Relaxed surfaces of Ba3IrO6 (C2/m)

Miller indices refer to the conventional cell with roughly a = 10.5 Å, b = 6.1 Å, c = 6.3 Å, beta = 123.3°. A slab's termination, or an adsorbate's site, needn't be the most stable one. Unless it was free, the lattice is the bulk crystal's, which may come from another functional.

A (11-1) slab (18 Ba, 6 Ir and 36 O atoms), relaxed in r2SCAN with the first 22 atoms held:
60
Lattice="8.769 0 0 0.4009 8.7579 0 0 0 28.9304" pbc="T T F"
O 8.837 2.927 12.277
O 4.653 7.306 12.277
O 2.424 4.294 12.591
O 7.009 8.673 12.591
Ba 0.348 0.386 12.658
Ir 4.732 0.386 12.658
O 2.856 0.856 12.725
Ir 0.548 4.764 12.658
Ba 4.932 4.764 12.658
O 7.441 5.235 12.725
O 5.212 2.223 13.038
O 1.028 6.602 13.038
O 4.719 0.001 14.554
O 0.535 4.38 14.554
Ba 2.657 2.59 14.782
Ba 7.242 6.969 14.782
Ba 7.181 2.753 14.909
Ba 2.997 7.132 14.909
O 0.534 0.963 15.138
O 5.119 5.342 15.138
O 4.626 3.12 16.654
O 0.442 7.499 16.654
O 0.627 7.303 7.96
Ba 4.604 0.331 8.089
Ba 0.402 4.745 8.175
O 7.14 0.462 8.284
Ir 0.236 0.321 8.517
O 2.136 0.315 8.633
O 0.33 2.231 8.729
O 4.725 2.846 8.855
Ir 4.816 4.732 8.935
O 2.917 4.786 8.936
O 4.901 6.638 9.007
O 6.713 4.662 9.082
O 0.436 8.699 10.309
Ba 6.907 2.335 10.396
Ba 2.498 2.516 10.464
Ba 2.652 6.938 10.458
Ba 7.097 6.949 10.557
O 4.76 0.688 10.741
O 0.559 5.166 10.758
O 2.453 0.072 16.924
Ir 0.584 0.591 17.043
Ba 4.988 0.574 17.036
O 6.962 4.479 16.95
Ir 5.101 4.97 17.042
Ba 0.732 4.898 17.077
O 3.226 5.466 17.065
O 7.488 1.093 17.171
O 1.148 2.403 17.341
O 5.62 6.803 17.424
O 0.63 0.207 18.934
O 5.014 4.636 18.942
Ba 3.119 7.204 18.987
Ba 7.805 7.306 19.038
Ba 3.113 2.872 19.099
Ba 7.026 2.879 19.115
O 4.946 1.314 19.441
O 8.709 4.907 19.633
O 1.149 5.751 19.603

A (110) slab (18 Ba, 6 Ir and 36 O atoms), relaxed in r2SCAN with the first 22 atoms held:
60
Lattice="6.3223 0 0 0.5561 10.6525 0 0 0 30.7728" pbc="T T F"
Ba 3.439 1.86 12.891
Ba 0.556 7.186 12.891
O 1.57 0.52 14
O 5.009 5.847 14
Ba 0.32 3.592 14.094
Ba 3.76 8.918 14.094
O 3.052 3.96 14.349
O 6.491 9.286 14.349
O 5.309 1.288 14.534
O 2.426 6.615 14.534
Ir 0.278 0.127 15.386
Ir 3.717 5.453 15.386
O 5.009 4.292 16.239
O 2.126 9.618 16.239
O 0.944 1.621 16.424
O 4.383 6.947 16.424
Ba 3.675 1.988 16.679
Ba 0.792 7.315 16.679
O 2.426 5.06 16.773
O 5.865 10.386 16.773
Ba 0.556 3.72 17.882
Ba 3.995 9.046 17.882
Ba 1.208 10.295 8.311
O 1.59 4.209 9.044
O 2.773 8.255 9.041
O 6.271 1.93 9.32
Ba 3.572 2.407 9.324
Ba 6.56 6.72 9.263
O 5.434 9.377 9.26
O 5.169 4.522 9.473
O 2.441 0.109 9.9
Ir 0.328 3.581 10.295
Ir 3.854 9.063 10.409
O 4.794 7.458 11.006
O 1.73 2.734 11.32
O 0.698 5.193 11.378
O 5.319 2.992 11.648
Ba 3.623 5.333 11.687
O 2.397 8.637 11.66
Ba 0.272 0.237 11.76
O 4.696 10.059 11.843
O 6.178 6.174 18.929
Ba 3.723 5.344 19.013
Ba 0.372 0.247 19.086
O 4.998 2.588 19.126
O 2.154 7.597 19.114
O 3.297 0.388 19.394
O 2.266 2.846 19.452
O 6.079 8.774 19.766
Ir 0.697 7.169 20.364
Ir 3.667 1.999 20.478
O 1.554 5.471 20.873
O 5.147 1.057 21.3
Ba 0.423 3.172 21.449
O 4.046 3.649 21.454
O 5.437 6.855 21.512
Ba 4.312 9.512 21.509
O 2.404 1.371 21.728
O 1.776 7.977 21.732
Ba 3.343 5.937 22.461

A (11-1) slab (18 Ba, 6 Ir and 36 O atoms), relaxed in r2SCAN with the first 20 atoms held:
60
Lattice="8.769 0 0 0.4009 8.7579 0 0 0 27.4147" pbc="T T F"
O 4.279 2.735 12.277
O 8.864 7.114 12.277
O 6.634 4.101 12.591
O 2.45 8.48 12.591
Ir 0.174 0.193 12.658
Ba 4.558 0.193 12.658
O 7.067 0.664 12.725
Ba 0.374 4.572 12.658
Ir 4.759 4.572 12.658
O 2.883 5.043 12.725
O 0.654 2.03 13.038
O 5.239 6.409 13.038
O 4.746 4.187 14.554
O 0.561 8.566 14.554
Ba 6.868 2.397 14.782
Ba 2.684 6.776 14.782
Ba 2.623 2.56 14.909
Ba 7.208 6.939 14.909
O 4.745 0.77 15.138
O 0.561 5.149 15.138
O 0.271 2.692 7.925
O 4.856 7.074 7.921
Ba 0.062 0.105 8.022
Ba 4.648 4.485 8.021
O 2.577 0.163 8.501
O 7.163 4.543 8.494
Ir 4.469 0.052 8.598
Ir 0.285 4.432 8.594
O 6.37 0.076 8.671
O 2.186 4.454 8.665
O 4.535 1.959 8.784
O 0.351 6.339 8.781
O 8.94 3.849 10.341
O 4.757 8.216 10.342
Ba 2.324 2.204 10.387
Ba 6.911 6.58 10.387
Ba 6.726 2.321 10.504
Ba 2.54 6.699 10.504
O 0.194 0.539 10.714
O 4.779 4.917 10.714
O 8.788 2.966 16.741
O 4.604 7.344 16.741
O 2.415 4.278 16.979
O 6.999 8.656 16.979
Ba 0.354 0.365 17.073
Ir 4.74 0.439 17.057
O 2.863 0.942 17.098
Ba 4.94 4.744 17.072
Ir 0.557 4.818 17.058
O 7.449 5.321 17.099
O 5.31 2.25 17.354
O 1.126 6.629 17.353
O 4.701 0.141 18.968
O 0.519 4.52 18.968
Ba 2.485 2.612 19.075
Ba 7.38 2.77 19.064
Ba 7.07 6.992 19.076
Ba 3.196 7.147 19.064
O 0.485 1.238 19.452
O 5.071 5.616 19.452
